Relaxed structures: SiSe2

In SiSe2, one Si atom in 8 (site 2 of 2) was replaced by Be, Ru or Pb. All runs used one cell of 24 atoms, in which the atoms and the lattice relaxed.

SiSe2 (P21/c), relaxed in r2SCAN+rVV10:
{"group": "P2_1/c", "cell": {"a": 6.295, "b": 17.029, "c": 6.168, "beta": 100.18}, "sites": [["Se", "4e", 0.001, 0.1807, 0.241], ["Se", "4e", 0.0086, 0.0486, 0.7523], ["Se", "4e", 0.4852, 0.0781, 0.2442], ["Se", "4e", 0.4914, 0.192, 0.7291], ["Si", "4e", 0.1226, 0.0644, 0.1222], ["Si", "4e", 0.3636, 0.195, 0.3579]]}

SiSe2 (P21/c), relaxed in r2SCAN+rVV10+SOC:
{"group": "P2_1/c", "cell": {"a": 6.295, "b": 17.027, "c": 6.169, "beta": 100.17}, "sites": [["Se", "4e", 0.0011, 0.1807, 0.2411], ["Se", "4e", 0.0085, 0.0486, 0.7523], ["Se", "4e", 0.4853, 0.0781, 0.244], ["Se", "4e", 0.4916, 0.192, 0.729], ["Si", "4e", 0.1227, 0.0644, 0.1222], ["Si", "4e", 0.3638, 0.195, 0.3578]]}

Be substituting for Si (site 2 of 2) in SiSe2 (P21/c), 1 in 8, relaxed in r2SCAN+rVV10:
24
Lattice="-1.0574 0.1241 6.0605 6.3315 0.0117 -0.0462 0.0416 16.8714 0.3613" pbc="T T T"
Si 0.511 1.252 0.427
Se 2.843 1.63 0.697
Si 3.962 11.734 1.083
Se 6.035 3.047 1.432
Se -0.107 16.105 1.648
Se 3.092 9.758 1.822
Se -0.208 11.52 1.821
Se 3 13.674 1.814
Be 1.753 3.289 1.892
Se 2.752 5.15 1.935
Se -0.11 7.611 1.864
Si 5.255 9.553 2.549
Si 0.198 7.371 4.113
Si 3.411 13.665 4.06
Se 5.374 1.046 4.23
Se 5.579 13.964 4.722
Se -0.737 9.332 4.839
Se 2.508 15.654 4.761
Se 2.233 3.221 4.909
Se -0.754 5.465 4.917
Se 2.338 7.102 4.893
Se 2.491 11.757 4.892
Si 4.677 15.932 5.449
Si 1.36 5.241 5.785

Be substituting for Si (site 2 of 2) in SiSe2 (P21/c), 1 in 8, relaxed in rVV10:
24
Lattice="-1.1343 0.134 6.0755 6.356 0.0247 -0.1226 0.0721 16.8687 0.3947" pbc="T T T"
Si 0.541 1.24 0.507
Se 2.903 1.57 0.825
Si 3.921 11.761 0.929
Se -0.242 3.064 1.591
Se 2.942 13.749 1.63
Se 3.042 9.76 1.701
Se 6.114 11.577 1.655
Se -0.154 16.067 1.72
Se -0.111 7.587 1.864
Be 1.825 3.27 2.049
Se 2.843 5.152 2.042
Si 5.236 9.571 2.461
Si 3.327 13.714 3.914
Se 5.374 1.103 4.194
Si 0.19 7.365 4.153
Se 5.518 13.966 4.644
Se 2.429 15.749 4.626
Se 2.372 11.767 4.722
Se -0.79 9.355 4.868
Se 2.295 3.181 4.98
Se -0.771 5.43 4.987
Se 2.364 7.119 4.959
Si 4.617 15.966 5.406
Si 1.383 5.221 5.865

Be substituting for Si (site 2 of 2) in SiSe2 (P21/c), 1 in 8, relaxed in r2SCAN+rVV10+SOC:
24
Lattice="-1.0575 0.1236 6.0608 6.3316 0.0117 -0.0462 0.0415 16.8726 0.3601" pbc="T T T"
Si 0.512 1.252 0.428
Se 2.844 1.63 0.698
Si 3.961 11.735 1.081
Se 6.036 3.048 1.433
Se -0.106 16.106 1.647
Se 3.091 9.759 1.821
Se -0.209 11.52 1.82
Se 2.999 13.675 1.813
Be 1.754 3.29 1.892
Se 2.753 5.15 1.934
Se -0.11 7.611 1.863
Si 5.254 9.554 2.548
Si 0.198 7.371 4.112
Si 3.411 13.665 4.059
Se 5.375 1.046 4.231
Se 5.579 13.964 4.721
Se -0.739 9.333 4.838
Se 2.508 15.655 4.761
Se 2.235 3.221 4.909
Se -0.754 5.465 4.916
Se 2.338 7.103 4.892
Se 2.49 11.757 4.891
Si 4.677 15.933 5.449
Si 1.36 5.241 5.784

Ru substituting for Si (site 2 of 2) in SiSe2 (P21/c), 1 in 8, relaxed in r2SCAN+rVV10:
24
Lattice="-1.1498 0.0246 6.1407 6.2999 0.0951 -0.1505 0.2535 16.9061 0.1188" pbc="T T T"
Si 0.449 1.158 0.732
Si 4.076 11.85 0.824
Se 5.621 3.081 1.4
Se 6.097 16.184 1.44
Se 2.479 1.725 1.527
Se 2.513 5.394 1.487
Se 0.136 7.711 1.542
Se 3.218 9.844 1.531
Se 3.083 13.739 1.622
Se -0.066 11.556 1.699
Si 5.376 9.65 2.233
Ru 1.355 3.664 2.539
Si 0.487 7.329 3.764
Si 3.484 13.699 3.884
Se -0.305 5.174 4.114
Se 5.42 0.937 4.456
Se 2.379 3.058 4.572
Se -0.584 9.156 4.616
Se 5.632 13.971 4.596
Se 2.557 15.667 4.571
Se 2.548 7.044 4.721
Se 2.568 11.767 4.704
Si 4.699 15.93 5.336
Si 1.62 5.021 5.395

Ru substituting for Si (site 2 of 2) in SiSe2 (P21/c), 1 in 8, relaxed in rVV10:
24
Lattice="-1.1679 0.0318 6.1998 6.2619 0.0884 -0.1775 0.2318 17.0362 0.1344" pbc="T T T"
Si 0.463 1.162 0.747
Si 3.981 11.938 0.74
Se 5.588 3.112 1.412
Se 6.016 16.279 1.434
Se 3.099 9.916 1.49
Se 2.99 13.878 1.531
Se 2.52 1.719 1.609
Se 2.577 5.473 1.607
Se 0.102 7.742 1.572
Se -0.092 11.651 1.672
Si 5.287 9.719 2.222
Ru 1.384 3.692 2.63
Si 0.471 7.398 3.839
Si 3.384 13.789 3.829
Se -0.313 5.206 4.226
Se 5.39 0.947 4.458
Se 2.443 15.785 4.547
Se 2.459 11.813 4.644
Se 5.561 14.051 4.58
Se 2.399 3.076 4.716
Se -0.63 9.261 4.677
Se 2.57 7.142 4.814
Si 4.615 16.04 5.347
Si 1.646 5.086 5.539

Ru substituting for Si (site 2 of 2) in SiSe2 (P21/c), 1 in 8, relaxed in r2SCAN+rVV10+SOC:
24
Lattice="-1.1424 0.0255 6.1412 6.2999 0.0935 -0.1429 0.2495 16.8965 0.1208" pbc="T T T"
Si 0.45 1.159 0.73
Si 4.071 11.841 0.834
Se 5.624 3.083 1.403
Se 6.091 16.175 1.449
Se 2.48 1.72 1.528
Se 2.521 5.393 1.492
Se 0.131 7.701 1.544
Se 3.213 9.835 1.543
Se 3.08 13.731 1.632
Se -0.068 11.546 1.698
Si 5.373 9.64 2.242
Ru 1.36 3.661 2.541
Si 0.488 7.323 3.766
Si 3.483 13.69 3.894
Se -0.298 5.166 4.12
Se 5.428 0.937 4.462
Se 2.399 3.064 4.572
Se -0.582 9.151 4.617
Se 5.632 13.961 4.605
Se 2.557 15.659 4.581
Se 2.552 7.047 4.72
Se 2.567 11.758 4.714
Si 4.7 15.922 5.344
Si 1.632 5.022 5.399

Pb substituting for Si (site 2 of 2) in SiSe2 (P21/c), 1 in 8, relaxed in r2SCAN+rVV10:
24
Lattice="-0.9811 -0.0021 6.1893 6.2825 0.0599 0.0205 0.1611 17.2568 0.0224" pbc="T T T"
Si 0.542 0.983 0.719
Si 3.957 12.041 0.94
Se 2.727 1.038 1.39
Se 2.991 5.72 1.368
Se 5.839 2.988 1.45
Se 6.054 16.347 1.513
Se -0.042 7.87 1.564
Se 6.131 11.817 1.608
Se 3.102 10.043 1.665
Se 3 13.935 1.782
Pb 2.018 3.429 2.285
Si 5.266 9.842 2.368
Si 0.331 7.609 3.801
Si 3.452 13.875 4.034
Se -0.501 5.606 4.54
Se 2.499 7.417 4.517
Se 5.636 9.575 4.608
Se 5.467 0.793 4.675
Se 5.62 14.144 4.693
Se 2.553 15.845 4.764
Se 2.579 3.463 4.857
Se 2.541 11.955 4.878
Si 1.64 5.457 5.343
Si 4.716 16.104 5.464

Pb substituting for Si (site 2 of 2) in SiSe2 (P21/c), 1 in 8, relaxed in rVV10:
24
Lattice="-1.0498 -0.0038 6.2507 6.2656 0.0734 -0.0517 0.1964 17.3714 0.0217" pbc="T T T"
Si 0.527 0.987 0.747
Si 3.908 12.137 0.804
Se 2.742 1.024 1.428
Se 5.761 3.009 1.461
Se 3.053 5.831 1.466
Se 6.111 11.921 1.513
Se 6.041 16.436 1.456
Se -0.037 7.901 1.571
Se 3.034 10.117 1.564
Se 2.932 14.073 1.636
Si 5.228 9.92 2.3
Pb 2.026 3.472 2.39
Si 0.345 7.655 3.85
Si 3.365 13.967 3.927
Se 5.362 0.832 4.649
Se -0.487 5.619 4.615
Se 2.544 7.486 4.591
Se -0.667 9.591 4.633
Se 5.564 14.236 4.623
Se 2.441 15.955 4.697
Se 2.446 12 4.763
Se 2.658 3.479 5.015
Si 4.635 16.215 5.426
Si 1.682 5.504 5.473

Pb substituting for Si (site 2 of 2) in SiSe2 (P21/c), 1 in 8, relaxed in r2SCAN+rVV10+SOC:
24
Lattice="-0.984 0.0002 6.1911 6.2862 0.057 0.0182 0.1533 17.2437 0.0276" pbc="T T T"
Si 0.546 0.984 0.717
Si 3.952 12.031 0.943
Se 2.73 1.044 1.393
Se 5.848 2.988 1.448
Se 2.995 5.709 1.369
Se 6.051 16.333 1.513
Se -0.049 7.863 1.569
Se 6.126 11.808 1.61
Se 3.097 10.033 1.67
Se 2.993 13.924 1.785
Pb 2.018 3.428 2.286
Si 5.263 9.832 2.371
Si 0.324 7.602 3.807
Si 3.445 13.865 4.037
Se 2.493 7.408 4.519
Se -0.51 5.601 4.551
Se 5.634 9.566 4.612
Se 5.474 0.795 4.673
Se 5.615 14.133 4.694
Se 2.547 15.837 4.766
Se 2.571 3.455 4.854
Se 2.532 11.945 4.882
Si 1.633 5.449 5.346
Si 4.712 16.093 5.465
